Relaxed structures from a DFT study of interstitial C at the Σ11 (113)[1-10] symmetric tilt grain boundary in L12 Al3Sc

They can include metastable forms and reference structures, such as a clean host or a free molecule. Learned potentials proposed many of the starting structures, and made any amorphous part.

A periodic cell (Al132CSc44), relaxed in r2SCAN with the first 24 atoms held:
177
Lattice="11.5587 0 0 -2.8897 9.5839 0 0 0 27.6791" pbc="T T T"
Al 4.335 4.705 0
Al 10.114 4.705 0
Sc 1.445 4.833 0
Sc 7.224 4.833 0
Al 0.033 9.565 0
Al 2.856 9.565 0
Al 5.812 9.565 0
Al 8.636 9.565 0
Al -0.01 2.573 1.354
Al 2.9 2.573 1.354
Al 5.769 2.573 1.354
Al 8.679 2.573 1.354
Al 1.445 7.404 1.386
Al 7.224 7.404 1.386
Sc -1.445 7.397 1.471
Sc 4.335 7.397 1.471
Sc -1.445 7.397 26.208
Sc 4.335 7.397 26.208
Al -0.01 2.573 26.325
Al 2.9 2.573 26.325
Al 5.769 2.573 26.325
Al 8.679 2.573 26.325
Al 1.445 7.404 26.293
Al 7.224 7.404 26.293
Al 0.007 5.195 2.549
Al 2.883 5.195 2.548
Al 5.787 5.194 2.548
Al 8.662 5.196 2.549
Sc 4.334 0.414 2.612
Sc 10.114 0.416 2.612
Al 1.444 0.468 2.554
Al 7.225 0.468 2.554
Sc 1.439 3.053 3.821
Al 4.335 3.058 3.794
Sc 7.231 3.054 3.82
Al 10.114 3.056 3.803
Al 0 7.852 3.847
Al 2.888 7.854 3.849
Al 5.783 7.856 3.852
Al 8.667 7.855 3.851
Sc -1.445 5.671 5.034
Al 1.441 5.677 5.039
Sc 4.336 5.67 5.037
Al 7.228 5.682 5.041
Al 0.002 0.887 5.067
Al 2.881 0.884 5.06
Al 5.787 0.886 5.058
Al 8.666 0.888 5.067
Al -0.006 3.5 6.293
Al 2.875 3.502 6.252
Al 5.796 3.504 6.252
Al 8.674 3.502 6.294
Al -1.443 8.289 6.315
Sc 1.438 8.299 6.297
Al 4.333 8.298 6.307
Sc 7.231 8.307 6.309
Sc 1.46 1.333 7.543
Al 4.333 1.32 7.499
Sc 7.208 1.335 7.542
Al 10.115 1.331 7.534
Al -0.007 6.112 7.529
Al 2.874 6.143 7.502
Al 5.795 6.146 7.502
Al 8.675 6.116 7.53
Sc 4.336 3.994 8.656
Al 1.418 3.945 8.751
Al 7.251 3.949 8.752
Sc 10.113 3.934 8.792
Al 0.02 8.726 8.777
Al 2.864 8.735 8.774
Al 5.773 8.746 8.777
Al 8.681 8.736 8.781
Al 0.015 1.766 10.004
Al 2.896 1.776 10.015
Al 5.771 1.784 10.012
Al 8.656 1.776 10.002
Al -1.444 6.535 10.032
Sc 1.458 6.531 10.001
Sc 7.208 6.541 9.996
Al 4.332 6.586 10.007
C 4.333 3.1 10.642
Sc -1.429 9.17 11.238
Sc 4.319 9.193 11.237
Al 0.015 4.366 11.276
Al 2.879 4.377 11.276
Al 5.786 4.383 11.276
Al 8.652 4.373 11.275
Al 1.446 9.091 11.311
Al 7.222 9.121 11.285
Sc 10.113 2.185 12.377
Sc 4.334 2.142 12.525
Al 1.408 2.155 12.491
Al 7.261 2.164 12.491
Al 0.003 6.973 12.49
Al 2.927 6.992 12.49
Al 5.743 7.007 12.485
Al 8.662 6.985 12.485
Sc 1.457 4.721 13.845
Sc 7.21 4.73 13.843
Al -1.448 4.86 13.843
Al 8.64 0.004 13.854
Al 4.334 4.892 13.911
Al -0.055 9.536 13.889
Al 2.942 9.547 13.892
Al -2.865 9.578 13.853
Al -0.009 6.982 15.204
Al 2.895 6.991 15.211
Al 5.772 6.999 15.203
Al 8.674 6.989 15.196
Al 1.449 2.158 15.251
Al 7.213 2.165 15.252
Sc 10.111 2.176 15.322
Sc 4.33 2.159 15.386
Al 0.01 4.374 16.407
Al 2.876 4.377 16.419
Al 5.788 4.38 16.416
Al 8.656 4.38 16.405
Al 1.441 9.091 16.429
Al 7.224 9.107 16.415
Sc -1.45 9.148 16.476
Sc 4.336 9.154 16.478
Al 0 1.727 17.704
Al 2.878 1.722 17.724
Al 5.786 1.725 17.723
Al 8.666 1.728 17.705
Al -1.447 6.517 17.661
Sc 1.442 6.518 17.693
Al 4.334 6.521 17.665
Sc 7.224 6.525 17.687
Al 1.442 3.906 18.908
Sc 4.333 3.911 18.897
Al 7.224 3.908 18.904
Sc 10.113 3.913 18.891
Al -0.002 8.691 18.926
Al 2.887 8.693 18.927
Al 5.78 8.696 18.922
Al 8.665 8.695 18.922
Sc 1.442 1.294 20.16
Al 4.334 1.3 20.172
Sc 7.225 1.295 20.159
Al 10.113 1.302 20.163
Al -0.004 6.081 20.157
Al 2.89 6.082 20.158
Al 5.777 6.082 20.155
Al 8.67 6.082 20.155
Al -0.003 3.482 21.384
Al 2.889 3.481 21.387
Al 5.778 3.482 21.386
Al 8.671 3.483 21.384
Al -1.447 8.26 21.376
Sc 1.443 8.267 21.387
Al 4.334 8.26 21.376
Sc 7.223 8.268 21.383
Al 0.002 0.866 22.619
Al 2.887 0.867 22.62
Al 5.782 0.866 22.62
Al 8.666 0.867 22.619
Sc -1.446 5.652 22.647
Al 1.444 5.657 22.638
Sc 4.334 5.652 22.647
Al 7.224 5.657 22.636
Sc 1.444 3.042 23.85
Sc 7.224 3.042 23.85
Al 0.002 7.838 23.832
Al 2.887 7.837 23.832
Al 5.782 7.838 23.831
Al 8.666 7.837 23.832
Al 4.334 3.043 23.875
Al 10.113 3.044 23.875
Sc 4.335 0.408 25.068
Sc 10.114 0.408 25.067
Al 1.445 0.464 25.127
Al 7.225 0.464 25.126
Al 0.008 5.186 25.13
Al 2.881 5.187 25.13
Al 5.787 5.186 25.13
Al 8.66 5.187 25.13

A slab (Al132CSc44), relaxed in r2SCAN with the first 24 atoms held:
177
Lattice="11.5587 0 0 -2.8897 9.5839 0 0 0 39.16" pbc="T T F"
Sc -1.445 7.403 18.724
Sc 4.334 7.403 18.724
Al -0.007 2.579 18.839
Al 2.896 2.579 18.839
Al 5.773 2.579 18.839
Al 8.675 2.579 18.839
Al 1.444 7.412 18.81
Al 7.224 7.412 18.81
Al 4.334 4.71 20.189
Al 10.114 4.71 20.189
Sc 1.444 4.84 20.193
Sc 7.224 4.84 20.193
Al 0.034 9.574 20.193
Al 2.855 9.574 20.193
Al 5.814 9.574 20.193
Al 8.635 9.574 20.193
Al -0.008 2.581 21.546
Al 2.897 2.581 21.546
Al 5.772 2.581 21.546
Al 8.677 2.581 21.546
Al 1.444 7.412 21.581
Al 7.224 7.412 21.581
Sc -1.445 7.401 21.663
Sc 4.334 7.401 21.663
Sc 1.448 4.63 6.343
Sc 7.22 4.686 6.462
Al 4.392 4.95 6.477
Al 10.054 4.935 6.474
Al 0.121 9.478 6.593
Al 2.782 9.488 6.597
Al 5.85 9.497 6.602
Al 8.587 9.489 6.598
Al 1.446 2.035 7.552
Al 7.223 2.078 7.565
Sc 4.328 2.23 7.639
Sc 10.122 2.204 7.638
Al -0.04 6.93 7.578
Al 2.926 6.937 7.584
Al 5.803 6.944 7.639
Al 8.645 6.937 7.631
C 1.444 5.651 8.21
Al -0.022 4.372 8.866
Al 2.914 4.384 8.872
Al 5.77 4.374 8.908
Al 8.677 4.36 8.905
Sc -1.434 9.089 8.996
Sc 4.324 9.109 9.003
Al 7.225 9.135 9
Al 1.444 9.206 9.024
Al 0.027 1.752 10.138
Al 2.855 1.766 10.14
Al 5.782 1.777 10.142
Al 8.674 1.764 10.138
Al -1.48 6.512 10.155
Sc 1.443 6.542 10.247
Al 4.369 6.52 10.156
Sc 7.225 6.505 10.22
Al 1.443 3.919 11.438
Sc 4.319 3.94 11.402
Al 7.227 3.924 11.422
Sc 10.13 3.938 11.401
Al -0.013 8.723 11.442
Al 2.902 8.726 11.441
Al 5.779 8.708 11.432
Al 8.672 8.703 11.431
Sc 1.441 1.32 12.644
Al 4.333 1.319 12.636
Sc 7.229 1.325 12.633
Al 10.116 1.316 12.636
Al -0.014 6.096 12.69
Al 2.905 6.098 12.69
Al 5.775 6.094 12.67
Al 8.675 6.094 12.67
Al -0.006 3.49 13.892
Al 2.896 3.491 13.892
Al 5.776 3.492 13.889
Al 8.673 3.491 13.888
Al -1.446 8.282 13.897
Sc 1.445 8.285 13.879
Al 4.336 8.284 13.897
Sc 7.224 8.286 13.886
Al 0.001 0.883 15.12
Al 2.888 0.883 15.118
Al 5.781 0.886 15.114
Al 8.667 0.885 15.116
Al 1.445 5.672 15.144
Al 7.225 5.668 15.143
Sc -1.447 5.661 15.168
Sc 4.339 5.661 15.168
Al 0.004 7.851 16.342
Al 2.886 7.852 16.341
Al 5.78 7.852 16.343
Al 8.667 7.851 16.343
Sc 1.445 3.053 16.355
Al 4.336 3.051 16.384
Sc 7.224 3.052 16.358
Al 10.113 3.051 16.386
Sc 4.334 0.42 17.575
Sc 10.113 0.419 17.575
Al 1.445 0.471 17.632
Al 7.224 0.471 17.633
Al 0.01 5.195 17.641
Al 2.88 5.196 17.642
Al 5.788 5.195 17.641
Al 8.661 5.195 17.642
Al 0.009 5.196 22.746
Al 2.88 5.197 22.745
Al 5.789 5.197 22.746
Al 8.659 5.197 22.746
Sc 4.334 0.42 22.807
Sc 10.114 0.42 22.807
Al 1.444 0.47 22.753
Al 7.224 0.47 22.755
Sc 1.445 3.051 24.02
Al 4.335 3.053 24.007
Sc 7.224 3.051 24.02
Al 10.114 3.053 24.007
Al 8.667 7.854 24.05
Al 0.001 7.854 24.05
Al 2.888 7.854 24.05
Al 5.78 7.854 24.05
Sc -1.445 5.668 25.232
Al 1.445 5.673 25.228
Sc 4.334 5.668 25.231
Al 7.224 5.673 25.229
Al 0.004 0.879 25.263
Al 2.886 0.879 25.264
Al 5.783 0.879 25.263
Al 8.665 0.879 25.264
Al 0.005 3.493 26.49
Al 2.885 3.493 26.49
Al 5.784 3.493 26.49
Al 8.664 3.493 26.49
Al -1.445 8.278 26.523
Sc 1.444 8.29 26.511
Al 4.335 8.278 26.523
Sc 7.224 8.29 26.511
Sc 1.445 1.318 27.739
Al 4.334 1.319 27.719
Sc 7.224 1.318 27.739
Al 10.114 1.319 27.719
Al 0.007 6.088 27.718
Al 2.883 6.088 27.717
Al 5.786 6.088 27.718
Al 8.662 6.088 27.718
Sc 4.334 3.908 28.937
Sc 10.113 3.908 28.937
Al 1.444 3.901 29.03
Al 7.224 3.902 29.03
Al 0.012 8.729 29.002
Al 2.877 8.729 29.004
Al 5.791 8.729 29.002
Al 8.656 8.729 29.004
Al -0.001 1.753 30.218
Al 2.889 1.752 30.219
Al 5.779 1.753 30.218
Al 8.668 1.752 30.219
Al -1.445 6.54 30.157
Sc 1.445 6.509 30.168
Al 4.334 6.54 30.157
Sc 7.224 6.509 30.168
Al -0.025 4.38 31.532
Al 2.914 4.38 31.531
Al 5.754 4.379 31.532
Al 8.693 4.38 31.531
Sc -1.445 9.215 31.492
Sc 4.334 9.215 31.492
Al 1.445 9.074 31.6
Al 7.224 9.073 31.601
Al 1.445 2.369 32.603
Al 7.224 2.369 32.603
Al -0.083 6.943 32.563
Al 2.972 6.942 32.561
Al 5.695 6.943 32.563
Al 8.752 6.942 32.561
Sc 4.334 2.116 32.66
Sc 10.113 2.116 32.66

A slab (Al132CSc44), relaxed in r2SCAN with the first 24 atoms held:
177
Lattice="11.5587 0 0 -2.8897 9.5839 0 0 0 39.16" pbc="T T F"
Sc -1.445 7.403 18.724
Sc 4.334 7.403 18.724
Al -0.007 2.579 18.839
Al 2.896 2.579 18.839
Al 5.773 2.579 18.839
Al 8.675 2.579 18.839
Al 1.444 7.412 18.81
Al 7.224 7.412 18.81
Al 4.334 4.71 20.189
Al 10.114 4.71 20.189
Sc 1.444 4.84 20.193
Sc 7.224 4.84 20.193
Al 0.034 9.574 20.193
Al 2.855 9.574 20.193
Al 5.814 9.574 20.193
Al 8.635 9.574 20.193
Al -0.008 2.581 21.546
Al 2.897 2.581 21.546
Al 5.772 2.581 21.546
Al 8.677 2.581 21.546
Al 1.444 7.412 21.581
Al 7.224 7.412 21.581
Sc -1.445 7.401 21.663
Sc 4.334 7.401 21.663
Sc 1.446 4.729 6.496
Sc 7.225 4.729 6.496
Al -1.443 4.984 6.55
Al 4.336 4.984 6.55
Al 0.082 9.556 6.59
Al 2.809 9.557 6.589
Al 5.861 9.556 6.59
Al 8.589 9.557 6.589
Al 1.445 2.104 7.559
Al 7.225 2.104 7.559
Al 0.027 6.992 7.623
Al 2.865 6.992 7.622
Al 5.806 6.992 7.623
Al 8.645 6.992 7.622
Sc 4.336 2.245 7.658
Sc 10.115 2.245 7.659
Al 0 4.364 8.936
Al 2.891 4.365 8.937
Al 5.779 4.364 8.935
Al 8.671 4.365 8.937
Sc -1.444 9.122 8.988
Sc 4.335 9.122 8.988
Al 1.446 9.154 8.992
Al 7.225 9.155 8.992
Al 2.878 1.759 10.149
Al 8.658 1.759 10.149
Al -1.444 6.513 10.123
Al 4.335 6.513 10.123
Al 0.013 1.759 10.15
Al 5.792 1.759 10.15
Sc 1.446 6.52 10.216
Sc 7.225 6.52 10.216
Al 1.446 3.928 11.433
Sc 4.335 3.929 11.42
Al 7.225 3.928 11.433
Sc 10.115 3.929 11.42
Al -0.005 8.705 11.429
Al 2.897 8.706 11.428
Al 5.775 8.706 11.429
Al 8.676 8.705 11.428
Sc 1.445 1.319 12.644
Al 4.335 1.313 12.64
Sc 7.225 1.319 12.644
Al 10.114 1.313 12.64
Al -0.005 6.099 12.666
Al 2.896 6.099 12.666
Al 5.774 6.099 12.666
Al 8.676 6.099 12.666
Al -0.003 3.491 13.894
Al 2.894 3.491 13.894
Al 5.776 3.492 13.894
Al 8.673 3.491 13.894
Al -1.445 8.283 13.896
Sc 1.445 8.288 13.885
Al 4.335 8.284 13.896
Sc 7.224 8.287 13.885
Al 0.002 0.883 15.119
Al 2.887 0.883 15.119
Al 5.781 0.883 15.119
Al 8.667 0.883 15.119
Al 1.445 5.67 15.141
Al 7.225 5.67 15.141
Sc -1.444 5.663 15.163
Sc 4.335 5.663 15.163
Al 0.002 7.85 16.343
Al 2.887 7.85 16.342
Al 5.782 7.85 16.343
Al 8.666 7.85 16.343
Sc 1.445 3.052 16.358
Al 4.335 3.052 16.385
Sc 7.224 3.052 16.358
Al 10.114 3.052 16.385
Sc 4.334 0.419 17.575
Sc 10.113 0.419 17.575
Al 1.445 0.47 17.633
Al 7.224 0.47 17.634
Al 0.01 5.196 17.64
Al 2.88 5.197 17.641
Al 5.789 5.196 17.64
Al 8.659 5.197 17.641
Al 0.012 5.197 22.746
Al 2.88 5.198 22.749
Al 5.786 5.197 22.746
Al 8.66 5.197 22.743
Sc 4.334 0.42 22.809
Sc 10.114 0.42 22.804
Al 1.446 0.471 22.756
Al 7.224 0.47 22.751
Sc 1.451 3.054 24.031
Al 4.337 3.053 24.009
Sc 7.224 3.052 24.018
Al 10.118 3.053 24.005
Al 0.001 7.855 24.049
Al 2.886 7.853 24.049
Al 5.775 7.854 24.046
Al 8.667 7.853 24.046
Sc -1.441 5.667 25.228
Al 1.444 5.675 25.238
Sc 4.327 5.668 25.239
Al 7.221 5.674 25.221
Al 0.006 0.88 25.262
Al 2.888 0.88 25.272
Al 5.782 0.883 25.261
Al 8.664 0.882 25.253
Al 0.01 3.494 26.488
Al 2.888 3.495 26.516
Al 5.783 3.498 26.492
Al 8.669 3.492 26.475
Al -1.447 8.28 26.512
Sc 1.447 8.293 26.512
Al 4.328 8.284 26.52
Sc 7.212 8.291 26.494
Al 4.346 1.319 27.739
Sc 7.227 1.325 27.727
Al 10.113 1.318 27.702
Al 0.011 6.091 27.722
Al 2.877 6.107 27.746
Al 5.777 6.103 27.71
Al 8.657 6.089 27.693
Sc 1.45 1.319 27.766
Sc 10.125 3.896 28.918
Al 8.637 8.715 28.948
Sc 4.339 3.935 28.958
Al 7.233 3.921 29.001
Al -0.003 8.713 28.968
Al 5.774 8.744 28.993
Al 2.856 8.766 29.02
Al 1.453 3.908 29.074
Al -1.48 6.505 30.121
Sc 7.217 6.537 30.128
Al -0.022 1.732 30.19
Al 2.942 1.742 30.24
Al 5.819 1.8 30.211
Al 8.672 1.764 30.212
Sc 1.41 6.549 30.231
Al 4.328 6.577 30.187
Sc -1.499 9.126 31.434
Al 0.01 4.332 31.468
Al 5.836 4.443 31.487
Al 8.739 4.403 31.491
Sc 4.315 9.247 31.511
Al 2.912 4.446 31.579
Al 7.184 9.093 31.556
Al 1.417 9.095 31.698
C 2.943 0.915 32.139
Sc 10.155 2.115 32.65
Al 1.505 2.259 32.616
Al 7.319 2.413 32.586
Al -0.251 6.754 32.571
Al 8.595 6.921 32.627
Al 3.004 6.981 32.614
Al 5.747 6.979 32.624
Sc 4.459 2.266 32.711

A slab (Al132CSc44), relaxed in r2SCAN with the first 24 atoms held:
177
Lattice="11.5587 0 0 -2.8897 9.5839 0 0 0 39.16" pbc="T T F"
Sc -1.445 7.403 18.724
Sc 4.334 7.403 18.724
Al -0.007 2.579 18.839
Al 2.896 2.579 18.839
Al 5.773 2.579 18.839
Al 8.675 2.579 18.839
Al 1.444 7.412 18.81
Al 7.224 7.412 18.81
Al 4.334 4.71 20.189
Al 10.114 4.71 20.189
Sc 1.444 4.84 20.193
Sc 7.224 4.84 20.193
Al 0.034 9.574 20.193
Al 2.855 9.574 20.193
Al 5.814 9.574 20.193
Al 8.635 9.574 20.193
Al -0.008 2.581 21.546
Al 2.897 2.581 21.546
Al 5.772 2.581 21.546
Al 8.677 2.581 21.546
Al 1.444 7.412 21.581
Al 7.224 7.412 21.581
Sc -1.445 7.401 21.663
Sc 4.334 7.401 21.663
Sc 1.446 4.729 6.497
Sc 7.226 4.729 6.496
Al 4.336 4.984 6.55
Al -1.443 4.984 6.55
Al 0.082 9.556 6.591
Al 2.809 9.557 6.59
Al 5.862 9.556 6.591
Al 8.589 9.557 6.59
Al 1.446 2.104 7.559
Al 7.225 2.104 7.559
Al 0.027 6.992 7.623
Al 2.866 6.992 7.622
Al 5.806 6.992 7.623
Al 8.645 6.992 7.622
Sc 4.336 2.245 7.659
Sc 10.115 2.245 7.659
Al 0 4.364 8.936
Al 2.891 4.365 8.937
Al 5.779 4.364 8.936
Al 8.671 4.365 8.938
Sc -1.444 9.122 8.988
Sc 4.336 9.122 8.988
Al 1.446 9.155 8.992
Al 7.225 9.155 8.992
Al 2.878 1.759 10.15
Al 8.658 1.759 10.15
Al -1.444 6.513 10.123
Al 4.335 6.513 10.123
Al 0.013 1.759 10.151
Al 5.792 1.759 10.151
Sc 1.446 6.52 10.216
Sc 7.225 6.52 10.216
Al 1.446 3.928 11.433
Sc 4.335 3.929 11.42
Al 7.225 3.928 11.433
Sc 10.115 3.929 11.42
Al -0.004 8.706 11.429
Al 2.897 8.706 11.429
Al 5.775 8.706 11.429
Al 8.677 8.706 11.429
Sc 1.445 1.319 12.644
Al 4.335 1.313 12.64
Sc 7.225 1.319 12.645
Al 10.115 1.313 12.64
Al -0.005 6.099 12.666
Al 2.896 6.099 12.666
Al 5.774 6.099 12.666
Al 8.676 6.099 12.666
Al -0.003 3.492 13.894
Al 2.894 3.492 13.894
Al 5.776 3.492 13.894
Al 8.673 3.491 13.894
Al -1.444 8.283 13.896
Sc 1.445 8.288 13.885
Al 4.335 8.284 13.896
Sc 7.224 8.288 13.886
Al 0.002 0.883 15.119
Al 2.888 0.883 15.119
Al 5.781 0.883 15.119
Al 8.667 0.883 15.119
Al 1.445 5.67 15.141
Al 7.225 5.67 15.141
Sc -1.444 5.663 15.163
Sc 4.335 5.663 15.162
Al 0.002 7.85 16.343
Al 2.887 7.85 16.342
Al 5.782 7.85 16.343
Al 8.667 7.85 16.343
Sc 1.445 3.053 16.358
Al 4.335 3.052 16.386
Sc 7.224 3.053 16.358
Al 10.114 3.052 16.385
Sc 4.334 0.419 17.575
Sc 10.113 0.419 17.575
Al 1.445 0.471 17.634
Al 7.224 0.471 17.633
Al 0.01 5.196 17.64
Al 2.88 5.197 17.64
Al 5.789 5.197 17.64
Al 8.659 5.197 17.641
Al 0.009 5.196 22.745
Al 2.879 5.197 22.746
Al 5.787 5.195 22.746
Al 8.66 5.195 22.746
Sc 4.335 0.422 22.808
Sc 10.113 0.42 22.807
Al 1.445 0.471 22.754
Al 7.224 0.47 22.756
Al 10.113 3.05 24.01
Sc 1.444 3.05 24.024
Al 4.336 3.051 24.01
Sc 7.224 3.052 24.024
Al 0.001 7.854 24.047
Al 2.889 7.855 24.048
Al 8.667 7.855 24.05
Al 5.779 7.856 24.051
Sc -1.451 5.662 25.224
Al 1.445 5.673 25.222
Sc 4.34 5.663 25.223
Al 7.223 5.668 25.237
Al 0 0.879 25.263
Al 2.887 0.88 25.264
Al 5.784 0.883 25.27
Al 8.665 0.882 25.27
Al -0.005 3.489 26.495
Al 2.893 3.489 26.497
Al 5.782 3.494 26.505
Al 8.666 3.494 26.506
Al -1.45 8.274 26.509
Sc 1.446 8.287 26.508
Al 4.339 8.281 26.513
Sc 7.222 8.287 26.51
Sc 1.44 1.309 27.736
Al 4.333 1.32 27.73
Al 10.115 1.317 27.733
Al -0.005 6.08 27.679
Al 2.9 6.087 27.68
Al 5.782 6.084 27.724
Al 8.662 6.078 27.723
Sc 7.228 1.327 27.759
Al 1.443 3.879 29.016
Sc 4.303 3.92 28.984
Al 7.225 3.908 29.045
Sc 10.144 3.916 28.986
Al -0.002 8.726 28.965
Al 2.894 8.733 28.973
Al 5.794 8.727 29.003
Al 8.65 8.718 28.994
Al -1.454 6.537 30.136
Sc 1.446 6.509 30.071
Al 4.345 6.553 30.139
Al 0.019 1.723 30.234
Al 2.868 1.735 30.231
Al 5.765 1.773 30.241
Al 8.682 1.764 30.247
Sc 7.224 6.499 30.179
Al 1.441 9.135 31.447
Sc -1.436 9.141 31.47
Sc 4.322 9.203 31.495
Al 5.732 4.389 31.59
Al 8.716 4.376 31.59
Al 7.226 9.035 31.623
Al 0.053 4.37 31.651
Al 2.844 4.374 31.651
C 1.451 5.738 32.285
Al 1.444 2.229 32.622
Al 7.223 2.357 32.63
Al 5.661 6.911 32.562
Al 8.784 6.888 32.565
Al 0.008 7.036 32.59
Al 2.885 7.053 32.584
Sc 4.326 2.115 32.675
Sc 10.123 2.082 32.68
